Relaxed structures: amorphous Ta56Si24Al20

A learned potential made each cell by melting and quenching, and DFT then relaxed it at 0 K.

A cell of the glass, with its volume free (20 Al, 24 Si and 56 Ta atoms), relaxed in r2SCAN:
100
Lattice="11.8017 0 0 0 11.8017 0 0 0 11.8017" pbc="T T T"
Si 11.66 9.784 0.239
Ta 1.906 11.555 0.471
Ta 7.842 3.912 0.679
Si 8.738 11.041 0.731
Ta 0.335 7.16 0.941
Ta 6.611 0.809 0.978
Ta 6.664 9.394 1.014
Ta 4.894 3.459 1.124
Al 9.232 1.593 1.184
Ta 7.018 6.609 1.23
Si 4.148 0.714 1.362
Ta 9.714 8.558 1.465
Si 0.003 2.259 1.617
Ta 1.658 4.792 1.769
Al 9.638 5.689 1.805
Al 4.289 6.059 1.88
Ta 3.693 8.932 1.995
Al 2.489 2.198 2.238
Si 7.059 2.75 2.712
Ta 0.879 9.458 2.67
Si 5.509 10.938 2.772
Ta 10.258 11.591 2.929
Si 0.822 0.436 3.011
Si 1.929 7.135 3.146
Ta 7.991 10.087 3.228
Ta 9.666 3.066 3.271
Ta 3.07 11.384 3.432
Si 3.625 4.073 3.505
Ta 6.229 4.945 3.616
Ta 4.916 1.747 3.65
Al 0.433 3.414 3.732
Ta 8.144 7.321 3.675
Si 5.796 8.577 3.663
Al 7.731 0.755 3.796
Ta 11.219 6.142 3.868
Al 10.339 9.062 4.283
Al 4.207 6.477 4.419
Si 8.768 5.071 4.611
Ta 3.364 9.004 4.876
Si 11.061 1.435 5.048
Ta 1.783 5.239 4.982
Ta 2.113 1.863 5.09
Ta 0.558 10.851 5.189
Ta 7.379 2.805 5.407
Ta 0.717 8.008 5.444
Ta 5.955 10.879 5.409
Al 8.186 9.06 5.709
Ta 9.292 11.498 5.76
Ta 10.766 3.952 5.943
Ta 4.039 4.01 6.033
Ta 5.956 7.586 6.148
Al 5.089 1.591 6.251
Si 6.378 5.026 6.315
Ta 9.648 6.824 6.346
Ta 3.176 11.524 6.375
Al 3.169 6.93 6.809
Si 1.412 3.551 6.917
Si 8.483 4.408 7.15
Si 4.481 9.523 7.215
Ta 10.649 9.439 7.256
Al 7.349 0.643 7.39
Ta 0.498 0.754 7.394
Ta 0.46 6.08 7.369
Ta 9.527 2.141 7.655
Ta 1.744 9.199 7.653
Ta 7.119 9.604 8.012
Ta 3.234 2.165 8.177
Si 5.146 0.18 8.27
Ta 6.132 3.038 8.336
Al 4.744 5.429 8.326
Ta 7.326 6.283 8.414
Si 9.525 11.459 8.42
Si 9.133 7.939 8.733
Al 10.16 5.529 8.777
Al 2.195 4.597 8.988
Ta 11.701 3.062 9.086
Si 2.072 7.062 9.177
Ta 4.541 7.991 9.203
Ta 3.083 10.84 9.24
Ta 0.175 10.679 9.658
Al 8.382 4.003 9.792
Si 1.597 1.026 9.855
Ta 11.512 7.996 9.939
Si 4.177 3.681 10.27
Ta 6.755 11.201 10.304
Ta 8.874 1.366 10.355
Al 6.993 8.21 10.397
Ta 9.303 9.8 10.421
Al 0.306 5.421 10.614
Ta 4.266 1.152 10.697
Ta 6.047 5.407 10.747
Si 6.482 2.513 10.821
Ta 9.098 6.477 11.099
Ta 2.176 8.783 11.122
Al 11.348 0.999 11.293
Ta 3.045 5.854 11.329
Ta 1.768 3.038 11.399
Al 4.454 10.3 11.518
Ta 10.496 3.648 11.737
Si 4.85 7.721 11.733

A cell of the glass, with its volume free (20 Al, 24 Si and 56 Ta atoms), relaxed in r2SCAN:
100
Lattice="11.8179 0 0 0 11.8179 0 0 0 11.8179" pbc="T T T"
Ta 1.13 2.622 0.334
Ta 11.463 5.646 0.269
Ta 9.966 2.544 0.41
Si 9.815 9.633 0.649
Ta 0.08 11.229 0.589
Ta 4.258 1.654 0.794
Ta 4.838 5.667 0.832
Ta 2.338 7.106 1.205
Al 0.038 8.375 1.214
Si 9.447 0.095 1.319
Si 9.085 5.067 1.366
Ta 7.142 3.294 1.504
Si 7.076 6.953 1.63
Al 2.331 4.485 1.745
Al 5.166 10.777 1.665
Ta 2.418 9.99 1.768
Si 2.02 0.722 1.886
Ta 7.804 9.942 2.145
Si 11.599 3.765 2.161
Si 6.556 0.859 2.299
Ta 4.769 8.095 2.255
Si 4.616 3.526 2.582
Ta 9.563 7.443 2.629
Al 0.237 6.211 2.814
Ta 11.4 1.206 2.911
Si 9.27 2.609 3.037
Ta 10.754 10.208 3.008
Ta 2.077 2.633 3.609
Ta 4.25 0.831 3.68
Ta 5.974 5.439 3.741
Al 7.102 7.986 3.832
Si 2.232 8.256 3.823
Si 3.945 10.059 3.84
Si 8.851 0.069 3.899
Ta 3.245 5.744 3.869
Ta 8.569 4.826 4.042
Ta 1.572 11.202 4.243
Ta 6.406 10.842 4.376
Ta 7.085 2.033 4.504
Ta 11.25 4.056 4.655
Al 4.416 3.268 5.042
Si 1.007 6.129 5.08
Al 10.209 6.562 5.1
Ta 8.993 9.396 5.087
Ta 4.851 8.032 5.172
Si 10.842 11.252 5.445
Al 0.414 1.677 5.594
Ta 11.738 8.755 5.555
Al 9.299 2.599 6.023
Si 6.909 4.168 6.011
Al 2.887 1.283 6.076
Ta 7.399 6.771 6.171
Ta 2.096 4.124 6.424
Ta 4.635 5.577 6.385
Ta 4.088 10.365 6.375
Ta 8.252 0.082 6.542
Al 5.537 0.839 6.473
Ta 2.478 7.59 6.594
Si 6.787 9.378 6.617
Ta 1.173 11.011 7.038
Al 11.471 3.503 7.233
Si 9.784 7.641 7.158
Ta 0.161 6.128 7.395
Ta 9.232 4.987 7.459
Si 10.772 0.62 7.614
Ta 4.433 3.076 7.866
Ta 9.878 10.04 7.959
Ta 7.182 2.467 8.094
Si 0.437 8.704 8.078
Ta 5.273 7.907 8.221
Ta 6.484 5.191 8.352
Al 3.603 0.239 8.474
Ta 1.257 1.723 8.458
Ta 6.16 10.726 8.708
Ta 2.915 9.407 8.783
Ta 9.735 2.528 8.986
Ta 3.573 5.551 9.01
Ta 8.01 7.629 9.012
Al 8.464 0.262 9.346
Al 0.269 10.997 9.516
Al 10.39 6.27 9.605
Ta 0.202 4.067 9.802
Ta 1.257 7.033 9.902
Al 5.399 1.203 10.061
Al 3.075 2.858 10.21
Si 8.434 9.849 10.275
Ta 10.91 8.787 10.379
Si 11.481 1.368 10.522
Ta 8.464 4.669 10.548
Si 6.172 6.403 10.516
Ta 5.582 3.8 10.674
Si 7.722 2.245 10.79
Al 3.918 7.765 10.876
Ta 4.431 10.531 10.927
Ta 2.284 0.312 10.986
Si 2.228 5.036 11.24
Al 1.733 9.343 11.189
Ta 6.405 8.817 11.543
Ta 8.881 7.352 11.691
Ta 7.166 11.751 11.783

A cell of the glass, with its volume free (20 Al, 24 Si and 56 Ta atoms), relaxed in r2SCAN:
100
Lattice="11.8528 0 0 0 11.8528 0 0 0 11.8528" pbc="T T T"
Ta 5.717 9.118 0.126
Ta 6.108 0.124 0.199
Ta 8.793 1.734 0.337
Ta 10.706 11.292 0.338
Ta 8.122 7.554 0.351
Si 1.442 2.911 0.534
Ta 1.085 9.362 0.869
Al 6.276 2.748 1.04
Ta 10.938 6.289 0.983
Al 2.117 6.545 0.96
Ta 4.979 6.284 1.096
Si 10.444 8.82 1.214
Si 4.011 3.914 1.33
Al 3.488 11.177 1.426
Ta 8.283 10.261 1.654
Ta 0.881 0.662 1.927
Si 7.403 5.777 2.107
Ta 11.316 3.246 2.152
Ta 3.606 8.563 2.281
Si 5.775 10.429 2.407
Ta 8.597 3.462 2.506
Al 9.947 0.887 2.588
Si 0.87 5.24 2.739
Ta 7.205 0.743 2.819
Ta 4.638 1.614 2.867
Ta 2.247 3.033 2.89
Ta 9.135 7.629 3.008
Ta 0.431 7.797 3.045
Ta 6.239 7.919 3.157
Ta 10.933 10.334 3.236
Ta 5.527 4.427 3.347
Al 1.852 10.267 3.475
Ta 3.169 5.943 3.637
Al 10.661 5.583 3.983
Al 2.614 0.776 4.275
Ta 7.964 10.084 4.316
Ta 11.766 1.166 4.618
Ta 4.474 10.656 4.599
Al 6.966 2.577 4.717
Ta 8.071 5.27 4.651
Si 10.126 3.228 4.769
Si 3.913 8.116 4.815
Ta 8.849 0.791 5.159
Al 3.519 3.567 5.208
Ta 0.794 3.869 5.197
Si 7.775 7.81 5.286
Si 0.6 9.095 5.323
Si 5.711 6.378 5.386
Al 0.866 6.566 5.509
Ta 10.258 7.931 5.562
Si 10.42 10.685 5.66
Al 4.809 1.402 5.999
Si 6.56 11.336 6.063
Ta 1.623 11.191 6.264
Si 1.809 1.892 6.472
Ta 5.837 4.039 6.532
Ta 3.266 6.157 6.54
Ta 5.799 8.813 6.615
Al 8.565 3.464 6.792
Ta 10.687 5.24 7
Al 2.679 8.775 7.109
Ta 7.978 6.305 7.25
Ta 8.477 9.831 7.28
Al 10.161 0.631 7.513
Ta 4.195 11.082 7.599
Ta 7.236 1.325 7.723
Si 1.44 4.814 7.684
Ta 11.52 9.819 7.77
Al 11.812 2.717 7.911
Ta 5.372 6.358 8.136
Si 9.892 7.776 8.121
Si 3.989 4.156 8.282
Ta 0.54 7.171 8.297
Ta 1.957 0.623 8.762
Ta 6.949 4.282 8.971
Ta 4.707 1.778 9.053
Al 6.428 10.754 9.116
Ta 7.526 8.072 9.338
Ta 4.48 8.677 9.272
Ta 9.432 3.101 9.434
Ta 1.705 9.449 9.674
Si 11.528 11.403 9.7
Al 0.087 4.659 9.796
Ta 2.885 6.17 9.769
Ta 8.93 0.2 9.903
Al 2.302 3.207 9.892
Ta 9.725 6.062 10.044
Si 7.003 2.126 10.382
Al 4.01 11.143 10.367
Ta 10.453 8.908 10.464
Si 5.89 6.643 10.665
Ta 11.705 1.9 10.762
Ta 4.813 4.218 10.798
Si 0.555 7.157 10.855
Si 8.013 9.976 11.019
Al 1.563 11.662 11.374
Si 3.259 8.414 11.517
Ta 7.677 4.653 11.592
Ta 3.626 1.677 11.825
Si 10.185 3.975 11.805

A cell of the glass, with its volume free (20 Al, 24 Si and 56 Ta atoms), relaxed in r2SCAN:
100
Lattice="11.8341 0 0 0 11.8341 0 0 0 11.8341" pbc="T T T"
Ta 10.287 7.221 0.041
Si 9.367 4.843 0.097
Al 0.398 11.602 0.112
Ta 7.276 6.3 0.158
Ta 7.535 2.973 0.26
Al 0.636 2.239 0.566
Al 6.937 11.784 0.737
Ta 9.667 0.482 0.822
Ta 11.828 4.81 0.78
Al 10.858 9.741 0.904
Ta 5.183 4.569 0.993
Si 2.652 5.366 1.017
Ta 3.893 7.549 1.039
Si 0.962 7.371 1.055
Al 5.007 1.771 1.242
Ta 6.174 9.216 1.384
Si 4.244 10.982 1.642
Ta 1.936 9.694 1.708
Ta 9.761 3.052 1.891
Al 8.531 7.822 2.038
Si 1.883 0.665 2.182
Ta 2.742 3.115 2.261
Ta 8.601 10.58 2.562
Ta 7.455 1.693 2.772
Al 7.71 4.604 2.838
Al 6.225 6.793 2.765
Ta 11.146 8.047 2.875
Ta 11.731 11.198 3.024
Ta 0.002 2.525 3.348
Si 5.221 3.606 3.347
Al 1.238 5.156 3.438
Al 10.479 5.2 3.414
Ta 3.831 5.794 3.415
Si 1.855 7.651 3.541
Ta 5.813 11.442 3.514
Ta 4.184 8.732 3.57
Si 9.755 0.86 3.657
Si 4.172 1.541 3.819
Al 3.086 10.999 3.994
Al 6.909 9.077 4.064
Ta 1.724 1.195 4.737
Ta 8.61 6.875 4.714
Ta 10.102 9.949 4.874
Ta 9.194 3.124 4.975
Ta 6.139 5.182 5.184
Ta 0.97 9.634 5.179
Ta 6.443 2.372 5.295
Ta 3.37 3.614 5.329
Ta 11.724 6.917 5.281
Ta 7.891 11.795 5.299
Ta 0.335 4.025 5.698
Al 5.293 7.64 5.823
Ta 2.659 6.498 5.932
Ta 10.977 0.818 6.078
Si 8.134 9.037 6.125
Ta 4.142 0.67 6.263
Al 3.386 9.47 6.29
Si 9.884 5.406 6.555
Ta 5.936 10.206 6.714
Al 1.526 2.118 7.129
Si 1.71 11.477 7.062
Si 8.615 1.603 7.152
Al 7.613 4.162 7.232
Si 4.929 3.089 7.325
Ta 10.201 8.008 7.329
Si 11.253 10.401 7.293
Ta 7.477 6.984 7.407
Ta 5.035 5.595 7.717
Ta 10.661 3.189 7.921
Ta 0.337 5.824 7.872
Ta 1.317 8.759 7.998
Ta 8.705 10.673 8.007
Ta 6.227 0.956 8.075
Ta 2.584 4.088 8.477
Si 2.748 6.641 8.533
Ta 4.584 8.327 8.491
Ta 3.719 10.99 8.766
Si 10.465 0.653 8.881
Si 3.616 1.686 9.034
Ta 9.634 5.469 9.308
Si 8.145 3.193 9.456
Si 6.873 5.638 9.541
Si 11.32 7.591 9.598
Al 8.653 8.066 9.604
Ta 0.994 1.33 9.686
Ta 6.437 10.234 9.71
Ta 5.556 3.291 9.875
Ta 10.78 10.089 9.945
Si 0.393 3.987 10.001
Ta 8.105 0.68 10.177
Al 1.687 10.103 10.407
Ta 4.264 5.831 10.532
Si 5.362 0.659 10.559
Ta 1.408 6.253 10.669
Ta 10.26 2.551 10.832
Si 5.806 7.988 10.85
Al 2.929 3.443 11.215
Al 4.128 9.871 11.261
Ta 2.947 0.648 11.624
Ta 8.416 9.656 11.64

A cell of the glass, with its volume free (20 Al, 24 Si and 56 Ta atoms), relaxed in r2SCAN:
100
Lattice="11.845 0 0 0 11.845 0 0 0 11.845" pbc="T T T"
Si 3.185 2.462 0.175
Ta 9.983 4.857 0.345
Al 2.063 10.377 0.302
Al 1.015 0.978 0.402
Si 10.409 7.467 0.397
Ta 0.639 3.686 0.589
Si 10.477 11.825 0.612
Ta 3.111 5.482 0.834
Al 6.458 10.126 1.013
Ta 7.871 7.589 1.054
Si 5.759 5.898 1.348
Ta 4.082 11.769 1.417
Al 9.186 2.017 1.695
Al 0.353 6.257 1.775
Al 6.629 0.957 1.931
Ta 5.014 3.262 1.942
Ta 4.675 8.219 2.003
Ta 11.231 9.736 2.197
Ta 7.729 4.27 2.31
Ta 8.717 10.896 2.374
Ta 2.253 2.372 2.58
Si 1.712 11.468 2.591
Al 9.692 6.577 2.667
Ta 11.459 1.111 2.833
Ta 10.744 3.987 3.191
Si 7.335 8.728 3.231
Ta 4.212 5.698 3.466
Al 1.61 4.964 3.569
Si 2.469 7.824 3.612
Ta 6.93 6.257 3.836
Al 3.485 10.201 3.837
Ta 6.122 10.776 3.773
Ta 4.412 1.132 3.962
Ta 8.19 1.342 4.093
Ta 0.045 7.139 4.411
Si 10.275 11.37 4.433
Ta 0.768 9.93 4.576
Si 0.787 2.787 4.662
Ta 9.709 8.881 4.721
Ta 6.051 3.361 4.758
Si 8.6 3.783 4.823
Al 4.883 8.094 4.787
Ta 1.909 0.554 5.135
Al 9.507 6.023 5.089
Ta 3.262 3.531 5.292
Ta 10.476 1.88 5.636
Si 6.15 0.891 5.818
Si 5.198 5.677 5.859
Ta 2.733 6.245 5.924
Ta 7.366 8.026 6.013
Ta 0.264 4.837 6.096
Ta 8.142 11.132 6.054
Ta 4.964 10.472 6.204
Ta 2.68 8.824 6.513
Al 11.763 8.692 6.716
Ta 7.517 5.209 6.83
Ta 7.977 2.283 6.999
Ta 10.773 11.254 7.016
Si 9.953 4.005 7.108
Ta 3.826 1.303 7.162
Ta 0.995 2.048 7.286
Si 5.563 3.403 7.297
Si 9.278 9.114 7.302
Ta 10.069 6.589 7.521
Ta 1.551 11.036 7.514
Ta 5.137 7.684 7.647
Al 2.49 4.334 7.809
Si 6.842 9.697 7.889
Al 0.972 6.778 8.095
Si 3.905 10.489 8.441
Al 10.364 1.826 8.483
Ta 6.134 0.196 8.687
Al 5.975 5.521 9.014
Al 8.932 11.181 9.011
Ta 11.69 4.37 9.239
Ta 7.921 7.605 9.159
Ta 10.92 8.851 9.242
Si 4.497 2.477 9.29
Ta 8.798 4.291 9.311
Ta 3.325 6.601 9.463
Si 7.895 1.895 9.569
Ta 1.911 9.141 9.621
Ta 2.851 0.476 10.009
Si 0.809 2.129 10.006
Ta 11.625 11.482 10.021
Si 10.149 6.369 10.051
Si 6.936 9.807 10.285
Al 2.389 4.264 10.384
Ta 0.773 6.548 10.954
Ta 5.629 7.467 11.043
Ta 4.419 10.113 10.954
Ta 10.33 2.244 11.135
Ta 5.119 4.228 11.192
Al 7.539 5.621 11.237
Ta 5.499 1.384 11.304
Ta 8.02 0.205 11.46
Ta 9.319 9.674 11.533
Si 0.098 9.142 11.563
Al 7.646 3.058 11.718
Si 3.082 7.921 11.724

A cell of the glass, with its volume free (20 Al, 24 Si and 56 Ta atoms), relaxed in r2SCAN:
100
Lattice="11.8497 0 0 0 11.8497 0 0 0 11.8497" pbc="T T T"
Ta 0.176 6.763 0.129
Si 4.995 2.647 0.164
Si 2.187 5.063 0.191
Ta 3.33 7.542 0.195
Ta 9.319 3.612 0.398
Ta 6.336 7.165 0.547
Al 10.252 11.27 0.504
Al 11.564 1.777 0.674
Ta 7.531 1.104 0.902
Al 6.776 9.999 0.926
Ta 1.592 11.597 1.011
Ta 9.005 6.166 1.384
Ta 6.802 3.923 1.484
Al 4.336 5.28 1.734
Ta 0.186 4.183 1.763
Ta 11.133 8.977 2.032
Si 1.713 1.994 2.208
Ta 3.987 10.245 2.151
Ta 4.288 1.506 2.342
Ta 1.969 6.717 2.443
Al 9.611 1.679 2.502
Si 11.225 6.464 2.597
Al 8.261 8.389 2.597
Si 6.108 11.644 2.601
Al 4.63 7.639 2.739
Ta 8.628 11.011 2.988
Al 11.501 11.614 3.002
Al 6.948 6.112 3.093
Si 1.551 9.872 3.064
Ta 2.726 3.866 3.641
Ta 9.496 4.084 3.622
Ta 7.005 1.93 3.741
Si 5.316 3.979 3.672
Al 6.059 9.478 3.871
Al 11.822 2.398 4.067
Ta 2.158 0.45 4.336
Ta 0.435 5.045 4.391
Ta 9.426 6.646 4.448
Si 10.227 9.555 4.525
Ta 0.487 7.868 4.583
Si 3.203 6.299 4.769
Ta 3.261 8.963 4.777
Si 4.484 11.369 4.798
Si 4.413 2.035 4.855
Ta 10.032 0.621 5.058
Ta 7.233 4.416 5.357
Ta 5.889 6.884 5.375
Al 7.289 11.651 5.534
Ta 7.977 8.845 5.557
Ta 0.532 10.396 5.665
Si 8.442 2.345 5.869
Al 1.638 2.961 5.94
Ta 4.405 4.247 6.218
Ta 10.659 3.679 6.336
Si 11.243 6.27 6.296
Ta 5.535 9.825 6.576
Ta 1.791 5.441 6.838
Al 8.695 6.074 6.978
Al 3.346 1.396 7.124
Ta 10.32 8.461 7.132
Ta 2.971 10.551 7.095
Ta 0.44 0.931 7.168
Ta 3.958 7.368 7.233
Al 1.295 8.102 7.229
Si 10.254 10.99 7.176
Si 6.838 2.804 7.696
Si 6.619 7.762 7.669
Ta 7.877 10.128 8.139
Ta 9.015 1.161 8.164
Al 6.078 0.466 8.424
Ta 6.374 5.23 8.356
Ta 0.599 10.283 8.547
Si 11.13 2.744 8.646
Si 3.778 5.095 8.568
Ta 1.872 3.209 8.738
Ta 11.261 5.627 8.696
Ta 8.972 4.087 9.087
Ta 4.522 2.612 9.299
Ta 8.511 7.249 9.381
Al 2.835 8.952 9.418
Al 5.14 10.16 9.384
Ta 2.83 0.137 9.584
Ta 1.923 6.45 9.685
Si 11.212 8.033 9.652
Al 10.102 10.354 9.732
Ta 5.091 7.327 9.851
Ta 0.154 0.756 10.102
Ta 7.05 2.629 10.403
Si 6.982 8.956 10.542
Ta 7.745 11.428 10.56
Si 9.518 1.621 10.662
Ta 11.844 3.941 10.841
Si 9.915 5.764 10.891
Ta 4.643 4.864 10.957
Si 7.338 5.196 10.968
Ta 0.618 9.529 11.287
Ta 2.379 2.333 11.505
Ta 5.029 0.194 11.573
Si 3.249 10.123 11.583
Ta 9.336 8.603 11.747
